Relaxed surfaces of Nb2Co12P7 (P-6)

Miller indices refer to the conventional cell with roughly a = 8.8 Å, c = 3.5 Å. A slab's termination, or an adsorbate's site, needn't be the most stable one. Unless it was free, the lattice is the bulk crystal's, which may come from another functional.

A (12-31) slab (60 Co, 10 Nb and 35 P atoms, net moment 50.5 μB), relaxed in r2SCAN with the first 33 atoms held:
105
Lattice="9.473 0 0 -1.5074 11.1434 0 0 0 25.0362" pbc="T T F"
P 0.711 5.02 10.739
Co 1.783 7.05 10.702
P 3.854 3.229 10.822
Co 4.897 5.183 10.884
P 9.429 0.049 10.974
P 7.403 2.923 11.838
P 1.962 10.951 11.942
Co 3.94 7.192 12.049
P 7.966 7.666 11.957
Co 0.606 8.94 12.122
P 5.059 9.124 12.09
Co 7.191 5.325 12.151
Nb 6.028 0.632 12.328
Co 0.118 6.375 12.388
Co 3.312 1.969 12.48
Co 5.426 3.39 12.488
Co -0.149 3.879 12.454
Co 1.443 0.295 12.598
Co 8.722 1.414 12.68
Nb 2.583 4.742 12.698
Co 7.273 9.917 12.71
Co 3.075 9.421 12.926
P 5.146 5.6 13.046
P 2.003 7.391 12.963
Co 6.189 7.554 13.108
P 1.247 2.42 13.198
P 8.695 5.293 14.062
P 4.761 2.178 14.166
P -0.216 10.037 14.181
Co 3.405 0.168 14.346
P 7.858 0.351 14.315
Co 5.232 9.563 14.273
Co -0.99 7.696 14.375
P 3.26 9.343 7.386
P 5.475 2.979 7.519
P -0.672 6.214 7.542
P 2.463 4.428 7.611
Co 1.367 2.449 7.841
Co 4.66 0.501 7.874
Co 7.041 1.59 7.923
Co 7.266 4.228 7.936
Co -0.712 8.339 8.006
Co 1.253 9.808 8.04
Co 5.211 10.28 8.008
Co 6.764 6.697 8.144
Nb 1.929 7.006 8.085
Co 4.713 5.195 8.243
Co 4.596 7.806 8.209
P 8.81 2.663 8.43
Nb 9.459 0.009 8.469
P 2.58 0.796 8.464
Co 0.457 4.673 8.477
Co 3.648 2.826 8.606
P 6.66 8.841 8.571
P 6.106 0.544 9.577
P 0.654 8.592 9.714
Co 2.629 4.796 9.823
P 6.684 5.351 9.764
Co 5.921 2.982 9.893
Co -0.681 6.557 9.887
P 3.783 6.741 9.859
Nb 3.232 9.447 10.067
Co 8.003 1.515 10.232
Co 8.308 3.994 10.193
Co 4.134 1.052 10.295
Co 0.542 10.743 10.259
Nb 1.293 2.369 10.436
Co 5.928 7.591 10.431
Co 8.1 9.05 10.352
Co 5.912 10.195 10.445
Nb 7.301 3.02 14.609
Co 1.405 8.729 14.626
Co 4.609 4.346 14.713
Co 6.687 5.765 14.72
Co 1.154 6.249 14.676
Co 2.731 2.642 14.814
Co 0.527 3.743 14.891
Nb 3.868 7.076 14.944
Co 0.663 1.094 14.963
Co 5.892 0.644 15.141
P 3.281 9.772 15.174
P 6.456 7.964 15.28
Co 7.469 9.939 15.297
P 2.539 4.787 15.454
P 0.524 7.714 16.448
Co 0.321 10.209 16.407
Co 8.064 0.812 16.475
Co 4.65 2.546 16.511
P 6.03 4.634 16.522
P 2.664 1.368 16.61
Nb 8.611 5.438 16.567
P -0.262 2.844 16.744
Co 5.936 6.763 16.949
Co 2.486 8.687 16.874
Nb 5.191 9.549 16.905
Co 2.737 11.086 16.885
Co 7.944 8.186 16.958
Co 1.88 3.471 17.075
Co 4.003 5.034 17.059
Co 1.889 6.187 17.074
Co 7.124 2.972 17.154
P 6.079 1.033 17.381
P 7.734 10.325 17.471
Co 0.781 1.105 17.555
P 3.898 7.215 17.625

A (10-10) slab (24 Co, 4 Nb and 14 P atoms, net moment 20.3 μB), relaxed in r2SCAN with the first 16 atoms held:
42
Lattice="3.498 0 0 0 8.8036 0 0 0 28.9062" pbc="T T F"
Co 0 1.343 11.695
Co 1.749 2.922 12.661
P 1.749 5.144 12.876
Co 0 6.6 13.186
Nb 1.749 0 13.464
P 0 2.058 13.747
Co 0 4.239 13.892
Co 1.749 5.842 15.014
P 0 7.529 15.105
Co 1.749 2.823 15.254
Co 0 0.861 15.512
P 0 4.402 16.006
Co 1.749 8.038 16.397
P 1.749 1.32 16.928
Co 0 6.313 16.921
Co 0 2.653 17.203
P 0 3.105 7.486
Co 1.749 1.374 7.592
Co 1.749 7.54 7.863
Co 0 5.265 7.99
P 0 8.8 8.144
Co 1.749 3.623 8.797
Co 0 1.893 9.329
P 1.749 5.755 9.251
Co 0 7.099 9.587
Co 1.749 0.133 10.121
P 1.749 2.347 10.59
Nb 0 4.407 10.924
Co 1.749 6.643 11.325
P 0 8.016 11.541
Co 1.749 4.541 17.811
P 1.749 6.77 18.2
Nb 0 8.792 18.625
Co 1.749 2.192 18.961
P 0 3.586 19.164
Co 0 5.801 19.277
Co 1.749 7.242 20.3
P 1.749 0.788 20.646
Co 0 2.198 20.848
Nb 1.749 4.514 20.787
P 0 6.352 21.425
Co 0 8.548 21.407

A (20-21) slab (48 Co, 8 Nb and 28 P atoms, net moment 42.4 μB), relaxed in r2SCAN with the first 32 atoms held:
84
Lattice="8.8036 0 0 4.4018 10.3475 0 0 0 25.1973" pbc="T T F"
P 2.062 3.793 10.613
Co 11.294 5.928 11.028
Co 11.765 8.516 11.027
Co 6.606 0.698 11.08
Co 6.559 3.244 11.117
Co 6.151 5.72 11.219
Co 5.981 8.339 11.19
P 2.343 0.284 11.459
Co 0.163 0.177 11.557
Co 1.48 2.267 12.013
Co 9.569 7.497 11.962
Nb 8.804 4.73 12.127
P 8.061 2.109 12.159
P 7.484 7.106 12.321
P 10.078 9.631 12.378
P 5.186 4.275 12.545
Nb 4.402 1.675 12.557
Co 3.059 4.161 12.649
Co 7.943 9.331 12.653
Co 4.263 6.501 12.876
P 4.402 8.968 12.986
P 10.866 6.158 13.191
Co 7.363 0.533 13.605
Co 11.294 8.293 13.606
Co 6.606 3.063 13.657
Co 6.559 5.609 13.695
Co 1.579 0.356 13.767
Co 6.151 8.085 13.796
P 2.343 2.649 14.037
Co 8.966 2.542 14.135
Co 9.569 9.862 14.54
Co 10.283 4.632 14.591
P 9.598 10.071 7.441
Co 7.449 9.907 7.642
P 4.42 4.334 7.846
Co 4.311 1.814 7.92
P 2.107 1.499 8.063
Co 2.457 3.613 8.448
Co 6.581 0.971 8.585
Co 6.188 3.377 8.642
Co 3.119 6.121 8.648
Co 11.009 8.78 8.592
Co 5.748 5.933 8.78
P 6.731 8.187 8.763
Co 4.566 8.18 8.99
Co 9.594 5.066 9.41
P 12.515 10.141 9.495
Co 5.913 10.266 9.451
Nb 8.875 2.349 9.628
P 10.042 7.195 9.641
P 7.479 4.745 9.652
Nb 8.763 9.586 9.862
P 5.203 1.932 9.958
Co 3.056 1.819 10.132
Co 7.938 6.942 10.073
Co 4.282 4.174 10.28
P 4.413 6.642 10.425
P 8.057 4.469 14.741
Nb 8.793 7.058 14.695
P 5.692 1.657 14.95
P 7.458 9.478 14.859
P 5.202 6.702 15.113
Co 3.559 1.351 15.203
Nb 4.407 4.071 15.153
Co 3.042 6.549 15.265
Co 4.299 9.061 15.284
P 8.789 1.078 15.799
P 10.969 8.587 15.845
Co 6.848 0.326 16.189
Co 7.36 2.888 16.18
Co 1.569 2.707 16.289
Co 6.641 5.475 16.274
Co 6.553 8.033 16.298
Co 1.774 0.067 16.409
Co 8.916 4.882 16.704
P 2.229 5.002 16.743
Co 10.183 7.031 17.048
Nb 8.762 9.534 16.972
Co 5.229 1.86 17.062
Nb 4.442 6.075 17.374
P 8.07 6.936 17.351
P 3.126 1.447 17.477
Co 3.598 3.638 17.61
P 5.777 3.923 17.575

A (21-31) slab (60 Co, 10 Nb and 35 P atoms, net moment 56.8 μB), relaxed in r2SCAN with the first 38 atoms held:
105
Lattice="9.473 0 0 1.5074 11.1434 0 0 0 25.8558" pbc="T T F"
Co 4.783 0.342 10.859
P 2.799 1.817 10.885
P 4.327 5.144 10.977
Co 2.755 6.817 11.031
Co 7.641 9.253 11.272
Co 8.33 6.814 11.522
Co 9.355 4.537 11.793
Co 3.577 9.088 11.838
P 2.129 10.784 11.94
Co 0.686 2.063 12.146
P 5.642 9.834 12.243
P 5.706 2.044 12.331
Co 2.648 0.328 12.385
Nb 5.598 7.112 12.367
Co 7.69 2.897 12.574
Co 5.533 4.25 12.63
Nb 7.536 0.079 12.738
P 7.471 5.175 12.77
P 8.96 8.509 12.831
Co 3.284 5.33 12.924
Co 0.99 6.604 12.984
Co 3.492 2.712 13.084
P 1.507 4.188 13.109
P 3.036 7.514 13.201
Co 1.464 9.188 13.256
Co 4.842 0.48 13.496
Co 7.038 9.185 13.746
Co 8.063 6.908 14.018
Co 0.778 0.316 14.062
P 8.803 2.012 14.164
Co 8.867 4.434 14.37
P 2.843 1.061 14.467
Co 1.356 2.698 14.609
P 4.414 4.415 14.555
Nb 4.306 9.483 14.591
Co 6.398 5.268 14.798
Co 4.241 6.621 14.854
Nb 6.244 2.45 14.962
Co 6.216 4.389 7.446
P 4.668 6.122 7.476
P 8.23 4.99 7.76
Co 6.738 6.736 7.917
Co 4.816 8.435 7.897
P 9.824 8.401 7.874
Co 2.3 9.285 8.146
Nb 8.116 2.317 8.236
Co 9.57 10.541 8.218
P 0.487 0.366 8.314
Co 5.901 0.549 8.425
P 2.113 3.753 8.422
P 5.591 10.522 8.414
Nb 2.286 6.495 8.502
Co 7.56 9.102 8.619
P 5.581 2.683 8.654
Co 3.581 1.64 8.802
Co 4.102 4.417 8.776
Co 8.925 6.795 8.964
Co 9.679 4.408 9.251
Co 1.178 2.106 9.464
Co 4.912 6.697 9.671
P 3.432 8.447 9.726
Co 3.548 10.877 9.873
P 6.96 7.467 9.999
Nb 6.905 4.74 10.132
P 8.483 10.79 10.072
Co 5.461 9.134 10.155
Co 8.974 0.506 10.356
Co 6.817 1.84 10.42
Nb 10.316 8.842 10.493
P 8.795 2.793 10.572
P 10.23 6.126 10.593
Co 4.6 2.968 10.7
Co 2.289 4.236 10.724
P 6.194 7.55 15.026
Co 2.018 7.709 15.144
P 7.647 10.877 15.069
Co 9.182 8.984 15.235
Co 2.189 5.085 15.279
P 9.685 6.543 15.309
P 1.738 9.89 15.432
Co 8.153 0.419 15.455
Co 3.535 2.835 15.751
Co 4.216 0.406 15.989
Co 8.911 2.717 16.281
Co 6.796 9.264 16.301
P 7.474 4.497 16.556
Co 7.648 6.813 16.598
Nb 1.404 0.743 16.697
P 1.472 3.416 16.749
Co 9.545 5.104 16.816
P 3.162 6.875 16.912
Nb 4.85 4.761 16.98
Co 5.14 7.63 16.977
Co 2.921 9.064 17.055
P 4.878 9.882 17.197
Co 6.383 0.212 17.261
Co 10.236 7.5 17.261
P 4.798 1.992 17.442
Co 10.243 10.101 17.432
Co 6.777 2.719 17.512
P 8.48 8.847 17.542
P 8.35 1.118 17.635
Co 2.224 5.203 17.806
Co 2.98 2.903 18.205
Co 3.283 0.571 18.409

A (11-20) slab (36 Co, 6 Nb and 21 P atoms, net moment 28.9 μB), relaxed in r2SCAN with the first 26 atoms held:
63
Lattice="3.498 0 0 0 15.2482 0 0 0 28.1481" pbc="T T F"
Co 1.749 14.45 11.653
Nb 1.749 2.541 11.792
Nb 0 7.624 11.792
P 0 12.707 11.792
Co 0 10.593 11.955
P 0 0.617 12.576
Co 1.749 5.474 12.557
P 0 4.183 13.066
Co 1.749 9.362 13.271
Co 1.749 11.955 13.371
Co 0 13.904 13.541
Co 1.749 0.412 13.949
P 1.749 7.291 13.854
Co 0 2.263 13.996
P 0 10.448 14.135
Co 0 5.999 14.282
Co 1.749 4.091 14.753
Co 0 8.396 14.851
P 1.749 13.629 14.874
Co 0 12.213 15.333
P 1.749 1.953 15.451
Co 1.749 6.826 16.055
Nb 0 0 16.194
P 0 5.083 16.194
Nb 1.749 10.165 16.194
Co 0 2.969 16.356
Nb 1.749 10.139 7.839
P 0 8.237 8.133
P 0 11.854 8.335
Co 1.749 13.019 8.261
Co 1.749 1.783 9.073
Co 1.749 4.234 9.217
Co 0 6.378 9.236
P 1.749 14.916 9.4
P 0 2.907 9.63
Co 1.749 8.12 9.563
Co 0 9.922 9.643
Co 0 13.597 9.876
Co 1.749 11.765 10.434
Co 0 0.786 10.465
P 1.749 6.021 10.451
Co 0 4.622 10.979
P 1.749 9.603 11.094
P 0 8.267 16.95
Co 1.749 13.103 16.947
P 0 11.818 17.465
Co 1.749 1.744 17.646
Co 1.749 4.364 17.774
Co 0 6.331 17.914
Co 1.749 8.099 18.267
P 1.749 14.927 18.301
Co 0 9.9 18.392
P 0 2.831 18.588
Co 0 13.611 18.638
Co 0 0.729 19.19
Co 1.749 11.749 19.162
P 1.749 6.047 19.427
Co 0 4.712 19.678
P 1.749 9.57 19.994
Nb 0 7.747 20.205
Co 1.749 14.08 20.338
Co 0 10.664 20.707
P 0 12.845 20.75

A (21-31) slab (60 Co, 10 Nb and 35 P atoms, net moment 63 μB), relaxed in r2SCAN with the first 37 atoms held:
105
Lattice="9.473 0 0 1.5074 11.1434 0 0 0 25.6288" pbc="T T F"
Co 2.282 4.233 10.805
Co 4.783 0.342 10.904
P 2.799 1.817 10.929
P 4.327 5.144 11.022
Co 2.755 6.817 11.076
Co 7.641 9.253 11.317
Co 8.33 6.814 11.566
Co 9.355 4.537 11.838
Co 3.577 9.088 11.883
P 2.129 10.784 11.985
Co 0.686 2.063 12.191
P 5.642 9.834 12.288
Co 2.648 0.328 12.43
P 5.706 2.044 12.376
Nb 5.598 7.112 12.412
Co 7.69 2.897 12.619
Co 5.533 4.25 12.675
Nb 7.536 0.079 12.783
P 7.471 5.175 12.815
P 8.96 8.509 12.876
Co 3.284 5.33 12.969
Co 0.99 6.604 13.029
Co 3.492 2.712 13.128
P 1.507 4.188 13.154
P 3.036 7.514 13.246
Co 1.464 9.188 13.301
Co 4.842 0.48 13.541
Co 7.038 9.185 13.791
Co 0.778 0.316 14.107
Co 8.063 6.908 14.062
P 8.803 2.012 14.209
Co 8.867 4.434 14.415
P 2.843 1.061 14.512
P 4.414 4.415 14.6
Nb 4.306 9.483 14.636
Co 1.356 2.698 14.654
Co 6.398 5.268 14.843
Co 6.209 4.398 7.485
P 4.66 6.12 7.512
Co 3.876 11.013 7.489
P 8.227 4.994 7.803
Co 4.829 8.431 7.874
P 9.817 8.375 7.9
Co 6.739 6.735 7.96
Co 2.302 9.292 8.174
P 0.4 0.412 8.274
Nb 8.106 2.359 8.27
Co 9.54 10.518 8.267
Co 5.932 0.57 8.48
P 2.114 3.771 8.463
Nb 2.263 6.506 8.546
P 5.712 10.485 8.482
P 5.587 2.695 8.697
Co 7.565 9.083 8.657
Co 3.589 1.644 8.835
Co 4.101 4.421 8.834
Co 8.911 6.792 9.02
Co 9.68 4.408 9.297
Co 1.187 2.102 9.487
Co 4.904 6.699 9.703
P 3.436 8.438 9.767
Co 3.496 10.872 9.972
P 6.951 7.462 10.052
P 8.492 10.793 10.138
Nb 6.909 4.746 10.182
Co 5.455 9.125 10.195
Co 8.979 0.509 10.39
Co 6.821 1.849 10.465
Nb 10.314 8.828 10.533
P 8.798 2.791 10.617
P 10.23 6.125 10.64
Co 4.597 2.966 10.74
Co 4.235 6.628 14.921
Nb 6.241 2.439 15.04
P 6.194 7.548 15.075
P 7.63 10.883 15.128
Co 2.005 7.691 15.187
Co 2.116 5.082 15.285
Co 9.153 8.979 15.285
P 9.666 6.53 15.37
Co 8.156 0.411 15.493
P 1.708 9.871 15.459
Co 3.517 2.848 15.767
Co 4.188 0.44 16.079
Co 8.878 2.723 16.323
Co 6.734 9.283 16.354
Co 7.682 6.844 16.631
Nb 1.371 0.683 16.672
P 7.451 4.535 16.657
P 1.469 3.329 16.83
Co 9.561 5.079 16.896
Nb 4.875 4.767 17.023
P 3.142 6.879 16.98
Co 5.131 7.678 17.074
Co 2.873 9.053 17.099
P 4.783 9.985 17.243
Co 6.392 0.225 17.3
Co 10.236 7.542 17.296
P 4.896 2.055 17.391
Co 10.215 10.088 17.461
P 8.442 8.863 17.596
P 8.372 1.099 17.678
Co 6.869 2.767 17.708
Co 2.301 5.125 17.833
Co 3.111 2.93 18.205

A (10-11) slab (48 Co, 8 Nb and 28 P atoms, net moment 41.8 μB), relaxed in r2SCAN with the first 31 atoms held:
84
Lattice="8.8036 0 0 4.4018 8.3883 0 0 0 27.3973" pbc="T T F"
P 2.343 0.35 11.531
Co 0.163 0.219 11.591
Co 4.263 4.372 11.61
P 10.866 3.95 11.804
Co 6.559 3.272 12.115
P 10.078 7.504 12.097
Co 7.943 7.135 12.267
P 4.402 6.686 12.472
Co 1.48 2.067 12.667
P 8.061 1.872 12.757
Co 11.294 5.854 12.854
Nb 4.402 1.337 13.002
Co 6.151 5.597 12.972
Nb 8.804 4.376 13.532
Co 11.765 8.316 13.649
Co 5.981 8.098 13.749
P 5.186 3.815 13.79
Co 3.059 3.674 13.854
Co 9.569 7.06 14.225
P 7.484 6.577 14.447
Co 6.606 2.319 14.476
P 2.343 1.809 14.71
Co 8.966 1.677 14.77
Co 4.263 5.831 14.789
P 10.866 5.408 14.983
P 5.676 0.575 15.276
Co 6.559 4.731 15.294
Co 3.541 0.205 15.446
P 4.402 8.145 15.652
Co 10.283 3.526 15.847
P 8.061 3.331 15.936
P 5.203 0.969 7.456
Co 6.042 5.27 7.635
Co 3.097 0.807 7.669
Co 9.564 4.123 7.948
P 7.476 3.667 8.089
P 6.757 7.263 8.212
Co 4.54 7.148 8.397
Co 10.953 7.917 8.366
P 2.073 2.497 8.59
Co 4.298 2.853 8.586
P 10.083 6.041 8.845
Co 6.58 1.887 8.911
P 4.401 5.137 9.105
Co 7.96 5.691 9.171
P 8.129 0.483 9.516
Co 1.516 0.561 9.495
Co 2.491 4.397 9.69
Nb 8.758 8.261 9.732
Co 6.142 4.13 9.853
Nb 8.811 2.952 10.324
Co 11.893 6.776 10.483
P 5.189 2.344 10.614
Co 5.889 6.603 10.582
Co 3.048 2.202 10.702
Co 9.597 5.617 11.037
Co 6.612 0.837 11.248
P 7.49 5.125 11.271
Co 11.275 7.292 16.027
Co 6.163 7.057 16.126
Nb 4.399 2.764 16.235
Nb 8.815 5.834 16.73
Co 7.44 1.336 16.879
Co 1.466 1.157 16.951
P 5.175 5.323 16.967
Co 3.057 5.103 17.094
Co 5.21 0.224 17.426
Co 6.629 3.84 17.598
P 7.451 8.073 17.559
Co 4.308 7.404 17.842
Co 8.933 3.148 17.958
P 2.29 3.244 17.987
P 10.935 6.826 18.183
Co 6.586 6.218 18.453
Co 3.456 1.542 18.639
P 8.77 1.198 18.93
Nb 4.663 3.723 18.94
Co 10.169 4.995 19.068
Co 6.943 0.182 19.301
P 7.972 4.746 19.309
Co 6.109 8.355 19.356
Nb 8.767 7.281 19.473
Co 7.057 2.637 19.56
P 5.225 1.359 19.865

A (21-30) slab (48 Co, 8 Nb and 28 P atoms, net moment 42.4 μB), relaxed in r2SCAN with the first 31 atoms held:
84
Lattice="3.498 0 0 0 23.292 0 0 0 25.988" pbc="T T F"
Co 1.749 12.273 10.859
P 1.749 2.058 11.012
P 0 10.649 11.325
Nb 0 0 11.372
Co 0 14.155 11.395
Co 0 8.499 11.64
Co 1.749 21.036 11.717
P 0 19.672 11.973
Co 0 2.885 12.093
Co 1.749 15.803 12.127
P 0 4.991 12.333
Co 1.749 6.729 12.526
Co 0 17.611 12.523
P 1.749 13.633 12.651
Co 0 12.156 12.835
Co 1.749 1.427 13.153
Nb 1.749 9.982 13.293
P 1.749 22.575 13.334
Co 0 21.225 13.51
Co 1.749 19.263 13.612
Co 1.749 3.955 13.741
P 0 7.945 13.7
P 1.749 17.031 13.894
P 0 2.33 14.207
Co 0 5.837 14.276
Nb 0 14.973 14.254
Co 0 0.18 14.522
Co 1.749 12.717 14.599
P 0 11.353 14.854
Co 1.749 7.484 15.009
Co 0 17.858 14.975
P 1.749 15.915 7.528
Co 1.749 18.068 7.586
Co 0 14.562 7.72
P 0 1.299 7.874
Nb 1.749 3.258 7.991
P 1.749 10.283 8.136
Co 1.749 12.683 8.246
Co 1.749 20.458 8.185
P 0 19.076 8.336
Co 0 22.537 8.602
Co 1.749 6.139 8.746
P 0 4.848 8.799
Nb 0 8.402 8.774
Co 0 16.82 8.758
Co 1.749 0.878 9.23
Co 0 11.127 9.19
P 0 13.287 9.441
Co 1.749 15.021 9.617
Co 0 2.572 9.703
P 1.749 21.968 9.744
Co 0 20.496 9.999
Nb 1.749 18.307 10.342
Co 1.749 9.778 10.367
P 1.749 7.584 10.474
Co 1.749 4.271 10.629
Co 0 6.216 10.596
P 0 16.267 10.811
P 0 19.973 15.214
Co 0 9.281 15.411
Co 1.749 21.622 15.394
P 1.749 5.295 15.549
Co 0 3.864 15.712
Co 1.749 16.417 16.011
Nb 1.749 1.766 16.232
P 1.749 14.241 16.273
Co 0 12.867 16.352
Co 1.749 10.936 16.514
Co 1.749 19.093 16.478
P 0 22.966 16.569
Nb 0 6.685 16.905
P 1.749 8.605 16.919
P 0 17.27 17.118
Co 0 20.879 17.139
Co 0 15.109 17.287
Co 1.749 4.397 17.52
P 0 3.158 17.82
Co 0 9.548 17.83
Co 1.749 22.587 17.791
Co 1.749 12.992 18.108
Co 0 1.011 18.259
P 0 11.692 18.258
P 1.749 20.371 18.444
Co 0 18.938 18.475

A (11-21) slab (48 Co, 8 Nb and 28 P atoms, net moment 40.5 μB), relaxed in r2SCAN with the first 32 atoms held:
84
Lattice="9.473 0 0 -2.799 9.0501 0 0 0 25.7361" pbc="T T F"
Co 5.426 2.244 10.962
Co -0.149 2.726 11.049
Co 7.191 4.203 11.111
P 1.247 1.13 11.412
Nb 2.583 3.503 11.498
Co 3.94 6.038 11.471
P -1.507 6.52 11.498
Co 0.118 5.163 11.599
P 5.146 4.249 12.046
Co 0.606 7.715 11.971
P 5.059 7.9 11.986
P 4.761 0.658 12.291
P 2.003 6.006 12.405
Co 6.189 6.129 12.586
Co -2.2 8.517 12.781
Nb 7.32 1.362 12.867
Co 3.075 7.983 12.869
Co 2.735 0.969 13.047
P -0.779 3.703 12.956
Co 4.604 2.621 13.343
Co 0.541 2.034 13.401
Co 6.718 3.996 13.701
Co 1.143 4.478 13.788
Co -0.99 5.955 13.849
P 2.539 2.881 14.15
Nb 3.875 5.255 14.236
Co 5.232 7.789 14.209
P -0.216 8.271 14.236
Co 1.41 6.914 14.338
Co 4.696 0.416 14.71
P 9.15 0.602 14.724
P 6.437 6.001 14.785
P 6.122 0.4 7.434
Co 6.773 6.56 7.677
Nb 2.143 7.26 7.739
Co -0.732 8.074 7.841
Co 4.627 7.746 8.071
Co 4.078 0.556 8.223
Co 8.051 1.073 8.302
Co 5.98 2.406 8.513
P 6.697 8.576 8.494
P 6.71 4.631 8.63
Co 8.378 3.354 8.841
Co 2.64 4.218 8.896
Nb 1.319 1.724 8.972
P 3.871 2.49 9.189
P 3.833 6.073 9.177
Co -0.896 5.942 9.363
P 0.609 7.962 9.549
P 0.648 4.292 9.58
Co 4.936 4.361 9.841
Co 6.028 6.736 10.045
Co 1.772 6.233 10.103
Nb 3.192 8.694 10.131
P 7.404 1.973 10.204
Co -1.385 8.285 10.289
Co 8.687 0.277 10.631
Co 3.341 0.859 10.6
P 6.056 2.429 15.034
P 3.279 7.775 15.128
Co -2.011 7.892 15.286
Co 1.926 1.184 15.525
Co 7.182 0.669 15.571
Nb -0.875 3.154 15.724
Co 4.041 2.715 15.759
P 0.499 5.491 15.817
Co 1.819 3.801 16.105
Co 5.873 4.415 16.14
Co 0.318 7.843 16.437
Co -1.542 5.789 16.526
Co 2.464 6.285 16.498
Nb 5.163 7.118 16.746
Co 9.317 0.464 16.928
P 3.864 4.694 16.967
P 3.949 0.97 17.133
Co 2.728 8.595 17.097
Co 6.018 2.148 17.289
P -1.715 7.745 17.477
P 0.971 2.393 17.553
P 7.324 4.101 17.784
P 7.346 0.435 17.866
Co 2.055 0.54 18.018
Co 3.14 2.874 17.971
Co 8.388 2.317 18.196

A (11-21) slab (48 Co, 8 Nb and 28 P atoms, net moment 41 μB), relaxed in r2SCAN with the first 32 atoms held:
84
Lattice="9.473 0 0 -2.799 9.0501 0 0 0 25.6474" pbc="T T F"
Co 4.134 0.493 10.874
Co 8.033 0.975 10.96
Co 5.9 2.452 11.022
P 6.63 8.428 11.323
Nb 1.292 1.752 11.409
Co 2.649 4.286 11.382
P 6.674 4.768 11.409
Co 8.299 3.411 11.51
Co -0.686 5.963 11.882
P 3.767 6.149 11.897
P 3.854 2.498 11.957
P 0.67 7.956 12.202
P 0.711 4.254 12.317
Co 4.897 4.377 12.497
Co 5.981 6.766 12.692
Co 1.783 6.231 12.78
Nb 3.229 8.661 12.778
P 7.403 1.951 12.867
Co -1.356 8.268 12.958
Co 8.722 0.282 13.312
Co 3.312 0.869 13.255
Co 5.426 2.244 13.612
Co -0.149 2.726 13.699
Co 7.191 4.203 13.761
P 1.247 1.13 14.062
Nb 2.583 3.503 14.148
Co 3.94 6.038 14.121
P -1.507 6.52 14.148
Co 0.118 5.163 14.249
Co 0.606 7.715 14.621
P 5.059 7.9 14.636
P 5.146 4.249 14.696
P 2.048 7.679 7.455
Co 5.601 4.826 7.612
Co 7.454 6.453 7.8
Co 3.365 6.099 8.187
Co 0.028 7.873 8.164
Co 4.007 8.452 8.184
Co 4.707 0.668 8.441
P 5.412 6.857 8.396
P 5.418 2.913 8.567
Co 7.083 1.646 8.771
Co 1.366 2.442 8.859
Nb -2.765 9.039 8.896
P 2.603 0.72 9.117
P 2.44 4.372 9.069
Co 7.325 4.226 9.286
P -0.602 6.177 9.374
P -0.633 2.567 9.503
Co 3.639 2.641 9.742
Co 4.776 4.96 9.981
Nb 1.855 6.874 10.018
P 6.12 0.224 10.112
Co 0.488 4.468 10.062
Co 6.828 6.54 10.209
Co 4.594 7.563 10.52
Co -0.746 8.151 10.523
P 4.762 0.676 14.957
P 1.979 6.02 15.053
Co 6.177 6.136 15.208
Co -2.104 8.443 15.446
Co 3.086 7.96 15.491
Nb 7.296 1.373 15.569
P -0.788 3.756 15.597
Co 2.745 0.984 15.674
Co 0.505 2.007 16.038
Co 4.594 2.669 16.073
Co -0.98 6.045 16.387
Co 6.658 4.055 16.453
Co 1.155 4.511 16.467
Nb 3.867 5.391 16.668
P 2.569 2.936 16.908
Co 5.277 7.838 16.853
Co 1.422 6.828 17.042
P -0.107 8.327 17.051
Co 4.743 0.397 17.223
P 6.44 6.007 17.417
P 9.214 0.582 17.616
P 5.979 2.373 17.76
P 3.277 7.743 17.758
Nb 8.45 2.945 17.889
Co 1.834 1.151 17.955
Co -1.947 7.782 17.969
Co 7.135 0.638 18.191
